Relaxed structures: P4/nmm HfSiS(001) on Fm-3m LiH(100)

5 cells of HfSiS(001) on 8 of LiH(100), with [2-10] along [001]; the film is strained by +1.6% and +1.6% in the plane and −0.9% along its normal. The learned potential PET-MAD placed the film on the substrate, for up to three pairs of terminations. DFT then relaxed up to 6 Å on each side of the interface, with the rest of the substrate held and the rest of the film rigid, and the same atoms of each slab alone.

The interface (72 H, 20 Hf, 72 Li, 20 S and 20 Si atoms), relaxed in r2SCAN+rVV10:
204
Lattice="5.6441 5.6441 0 -5.6441 5.6441 0 0 0 46.08" pbc="T T F"
H -1.411 1.412 6.686
H 1.411 1.412 6.686
Li -0.001 2.821 6.749
Li 2.821 2.821 6.749
H -4.233 4.234 6.686
H -1.411 4.234 6.686
H 1.412 4.234 6.686
H 4.234 4.234 6.686
Li -2.823 5.643 6.749
Li -0.001 5.643 6.749
Li 2.821 5.643 6.749
Li 5.643 5.643 6.749
H -1.411 7.056 6.686
H 1.412 7.056 6.686
Li -0.001 8.465 6.749
Li 2.821 8.465 6.749
H 0.001 0.001 8.672
Li -1.413 1.412 8.669
Li 1.409 1.412 8.669
H -2.821 2.823 8.672
H 0.001 2.823 8.672
H 2.823 2.823 8.672
Li -1.413 4.234 8.669
Li 1.409 4.234 8.669
Li 4.231 4.234 8.669
H -2.821 5.645 8.672
H 0.001 5.645 8.672
H 2.823 5.645 8.672
Li -1.413 7.056 8.669
Li 1.409 7.056 8.669
H 0.001 8.467 8.672
Li 1.409 9.878 8.669
Li 0 0 10.651
H -1.411 1.411 10.651
H 1.411 1.411 10.651
Li -2.822 2.822 10.651
Li 0 2.822 10.651
Li 2.822 2.822 10.651
H -4.233 4.233 10.651
H -1.411 4.233 10.651
H 1.411 4.233 10.651
H 4.233 4.233 10.651
Li -2.822 5.644 10.651
Li 0 5.644 10.651
Li 2.822 5.644 10.651
H -1.411 7.055 10.651
H 1.411 7.055 10.651
Li 0 8.466 10.651
H 0 0 12.646
Li -1.411 1.411 12.646
Li 1.411 1.411 12.646
H -2.822 2.822 12.646
H 0 2.822 12.646
H 2.822 2.822 12.646
Li -4.233 4.233 12.646
Li -1.411 4.233 12.646
Li 1.411 4.233 12.646
Li 4.233 4.233 12.646
H -2.822 5.644 12.646
H 0 5.644 12.646
H 2.822 5.644 12.646
Li -1.411 7.055 12.646
Li 1.411 7.055 12.646
H 0 8.466 12.646
Li 0 0 14.642
H -1.411 1.411 14.642
H 1.411 1.411 14.642
Li -2.822 2.822 14.642
Li 0 2.822 14.642
Li 2.822 2.822 14.642
H -4.233 4.233 14.642
H -1.411 4.233 14.642
H 1.411 4.233 14.642
H 4.233 4.233 14.642
Li -2.822 5.644 14.642
Li 0 5.644 14.642
Li 2.822 5.644 14.642
H -1.411 7.055 14.642
H 1.411 7.055 14.642
Li 0 8.466 14.642
H 0 0 16.637
Li -1.411 1.411 16.637
Li 1.411 1.411 16.637
H -2.822 2.822 16.637
H 0 2.822 16.637
H 2.822 2.822 16.637
Li -4.233 4.233 16.637
Li -1.411 4.233 16.637
Li 1.411 4.233 16.637
Li 4.233 4.233 16.637
H -2.822 5.644 16.637
H 0 5.644 16.637
H 2.822 5.644 16.637
Li -1.411 7.055 16.637
Li 1.411 7.055 16.637
H 0 8.466 16.637
H 1.407 1.42 18.613
Li 0.001 2.827 18.62
Li 2.817 2.827 18.622
H -1.404 4.236 18.613
H 1.411 4.236 18.628
H 4.224 4.231 18.62
Li 0.006 5.645 18.622
Li 2.819 5.639 18.623
Li 5.635 5.646 18.615
Li -2.819 5.651 18.612
H 1.413 7.048 18.619
H -1.411 7.058 18.615
H 4.231 7.053 18.616
Li -0.005 8.46 18.617
Li 2.826 8.459 18.615
H 1.409 9.875 18.6
H -2.819 5.658 20.547
Li 1.407 9.872 20.543
Li 1.398 1.432 20.594
H 0.006 2.842 20.618
H 2.801 2.838 20.629
Li -1.393 4.244 20.592
Li 1.41 4.24 20.632
Li 4.209 4.223 20.617
H 0.021 5.644 20.628
H 2.812 5.626 20.643
H 5.624 5.643 20.567
Li 1.421 7.037 20.615
Li 4.229 7.048 20.609
Li -1.412 7.062 20.604
H -0.008 8.454 20.578
H 2.832 8.454 20.566
H -4.218 4.234 22.41
Li -2.858 5.635 22.444
H 1.365 1.368 22.542
Li -2.817 2.868 22.485
H -1.458 4.285 22.538
Li 0.036 8.479 22.513
Li 0.028 11.252 22.489
H -1.392 1.406 22.573
Li -0.057 2.818 22.626
H -1.437 7.053 22.554
H 1.463 7.11 22.631
H -1.373 9.822 22.635
Li -0.037 5.696 22.658
Li 2.872 5.658 22.705
Li -2.839 8.401 22.662
H 1.37 4.241 22.881
S -1.092 3.17 25.417
S 3.411 5.475 25.419
S 0.016 6.566 25.417
S -3.321 7.713 25.417
S 1.156 9.975 25.416
Hf 0.033 0.939 26.396
Hf 1.165 4.322 26.367
Hf -2.22 5.45 26.399
Hf 2.288 7.704 26.393
Hf -1.098 8.84 26.392
Si 0.599 2.632 28.497
Si -2.789 3.756 28.5
Si 2.853 3.76 28.497
Si -0.527 4.885 28.498
Si -3.917 6.016 28.501
Si 1.725 6.012 28.497
Si -1.659 7.145 28.502
Si 3.983 7.145 28.502
Si 0.596 8.273 28.499
Si -0.532 10.532 28.501
Hf -1.096 3.194 30.641
Hf 3.42 5.451 30.641
Hf 0.033 6.58 30.641
Hf -3.353 7.709 30.641
Hf 1.162 9.966 30.641
S 0.033 0.935 31.511
S 1.162 4.322 31.511
S -2.225 5.451 31.511
S 2.291 7.708 31.511
S -1.096 8.837 31.511
S -1.095 3.193 33.426
S 3.42 5.45 33.426
S 0.033 6.579 33.426
S -3.353 7.708 33.426
S 1.162 9.966 33.426
Hf 0.034 0.936 34.297
Hf 1.162 4.322 34.297
Hf -2.224 5.451 34.297
Hf 2.291 7.708 34.297
Hf -1.095 8.837 34.297
Si 0.596 2.63 36.413
Si -2.79 3.759 36.413
Si 2.855 3.76 36.413
Si -0.532 4.888 36.413
Si -3.918 6.017 36.413
Si 1.725 6.016 36.413
Si -1.661 7.145 36.413
Si 3.983 7.146 36.413
Si 0.597 8.275 36.413
Si -0.533 10.532 36.413
Hf -1.096 3.195 38.522
Hf 3.42 5.452 38.522
Hf 0.033 6.581 38.522
Hf -3.353 7.71 38.522
Hf 1.162 9.968 38.522
S 0.033 0.937 39.477
S 1.162 4.323 39.477
S -2.225 5.452 39.477
S 2.291 7.71 39.477
S -1.096 8.839 39.477

The strained slab of P4/nmm HfSiS(001) alone (20 Hf, 20 S and 20 Si atoms), relaxed in r2SCAN+rVV10:
60
Lattice="5.6441 5.6441 0 -5.6441 5.6441 0 0 0 28" pbc="T T F"
S -1.105 3.195 6.939
S 3.41 5.452 6.939
S 0.024 6.581 6.939
S -3.363 7.71 6.939
S 1.153 9.967 6.939
Hf 0.024 0.937 7.922
Hf 1.153 4.324 7.922
Hf -2.234 5.452 7.922
Hf 2.282 7.71 7.922
Hf -1.105 8.839 7.922
Si 0.588 2.63 10.032
Si -2.798 3.759 10.032
Si 2.846 3.759 10.032
Si -0.541 4.888 10.032
Si -3.927 6.016 10.032
Si 1.717 6.017 10.032
Si -1.669 7.146 10.032
Si 3.974 7.145 10.032
Si 0.588 8.274 10.032
Si -0.54 10.532 10.032
Hf -1.105 3.194 12.172
Hf 3.41 5.452 12.172
Hf 0.024 6.581 12.172
Hf -3.362 7.71 12.172
Hf 1.153 9.967 12.172
S 0.024 0.936 13.042
S 1.153 4.323 13.042
S -2.234 5.451 13.042
S 2.281 7.709 13.042
S -1.105 8.838 13.042
S -1.105 3.193 14.958
S 3.411 5.451 14.958
S 0.024 6.58 14.958
S -3.362 7.709 14.958
S 1.153 9.966 14.958
Hf 0.025 0.936 15.828
Hf 1.153 4.323 15.828
Hf -2.233 5.452 15.828
Hf 2.282 7.709 15.828
Hf -1.104 8.838 15.828
Si 0.587 2.63 17.944
Si -2.799 3.759 17.944
Si 2.845 3.76 17.945
Si -0.541 4.889 17.945
Si -3.927 6.018 17.945
Si 1.716 6.017 17.944
Si -1.67 7.146 17.944
Si 3.974 7.146 17.945
Si 0.588 8.275 17.945
Si -0.542 10.532 17.944
Hf -1.105 3.195 20.053
Hf 3.41 5.453 20.053
Hf 0.024 6.582 20.053
Hf -3.362 7.711 20.053
Hf 1.153 9.968 20.053
S 0.024 0.938 21.009
S 1.153 4.324 21.009
S -2.234 5.453 21.009
S 2.281 7.71 21.009
S -1.105 8.839 21.009
